Relaxed crystal structures

TiSeI (Pmmn), no spin, relaxed in r2SCAN+rVV10:
{"group": "Pmmn", "origin": 2, "cell": {"a": 3.74, "b": 5.044, "c": 8.347}, "sites": [["Ti", "2a", 0.25, 0.25, 0.0937], ["Se", "2b", 0.25, 0.75, 0.1184], ["I", "2b", 0.25, 0.75, 0.6527]]}

YCoI (P-3m1), relaxed in r2SCAN+rVV10:
{"group": "P-3m1", "cell": {"a": 3.981, "c": 11.552}, "sites": [["Y", "2c", 0, 0, 0.163], ["Co", "2d", "1/3", "2/3", -0.0078], ["I", "2d", "1/3", "2/3", 0.348]]}

YFeI (P-3m1), relaxed in r2SCAN:
{"group": "P-3m1", "cell": {"a": 3.967, "c": 12.043}, "sites": [["Y", "2c", 0, 0, 0.1626], ["Fe", "2d", "1/3", "2/3", -0.0034], ["I", "2d", "1/3", "2/3", 0.3406]]}

LuFeI (P-3m1), relaxed in r2SCAN+rVV10:
{"group": "P-3m1", "cell": {"a": 3.885, "c": 11.509}, "sites": [["Lu", "2c", 0, 0, 0.1635], ["Fe", "2d", "1/3", "2/3", -0.003], ["I", "2d", "1/3", "2/3", 0.3459]]}

LaCoI (P-3m1), relaxed in r2SCAN+rVV10:
{"group": "P-3m1", "cell": {"a": 4.134, "c": 11.937}, "sites": [["La", "2c", 0, 0, 0.1672], ["Co", "2d", "1/3", "2/3", -0.0066], ["I", "2d", "1/3", "2/3", 0.3565]]}

VSeI (P21/m), relaxed in r2SCAN+rVV10:
{"group": "P2_1/m", "cell": {"a": 5.134, "b": 3.788, "c": 8.345, "beta": 90.61}, "sites": [["V", "2e", 0.1912, 0.25, 0.1096], ["Se", "2e", 0.7264, 0.25, 0.0912], ["I", "2e", 0.7534, 0.25, 0.654]]}

YFeI (P4/nmm), relaxed in r2SCAN+rVV10:
{"group": "P4/nmm", "origin": 2, "cell": {"a": 3.651, "c": 11.749}, "sites": [["Fe", "2a", 0.75, 0.25, 0], ["Y", "2c", 0.25, 0.25, 0.1967], ["I", "2c", 0.25, 0.25, 0.6415]]}

YFeI (P63/mmc), relaxed in r2SCAN+rVV10:
{"group": "P6_3/mmc", "cell": {"a": 3.947, "c": 23.443}, "sites": [["Y", "4e", 0, 0, 0.1666], ["Fe", "2c", "1/3", "2/3", 0.25], ["Fe", "2d", "1/3", "2/3", 0.75], ["I", "4f", "1/3", "2/3", 0.0752]]}
